Relaxed crystal structures

Sr2ScPaO6 (P21/c), relaxed in r2SCAN:
{"group": "P2_1/n", "cell": {"a": 5.87, "b": 5.95, "c": 8.335, "beta": 89.75}, "sites": [["Sr", "4e", 0.9901, 0.0385, 0.2493], ["Sc", "2c", 0, 0.5, 0], ["Pa", "2b", 0.5, 0, 0], ["O", "4e", 0.7129, 0.2928, 0.0468], ["O", "4e", 0.2055, 0.2119, 0.9545], ["O", "4e", 0.0869, 0.4731, 0.2467]]}

Sr2HfGeO6 (I4/m), relaxed in PBE0:
{"group": "I4/m", "cell": {"a": 5.567, "c": 7.913}, "sites": [["Sr", "4d", 0, 0.5, 0.25], ["Ge", "2a", 0, 0, 0], ["Hf", "2b", 0, 0, 0.5], ["O", "4e", 0, 0, 0.2398], ["O", "8h", 0.2157, 0.2632, 0]]}
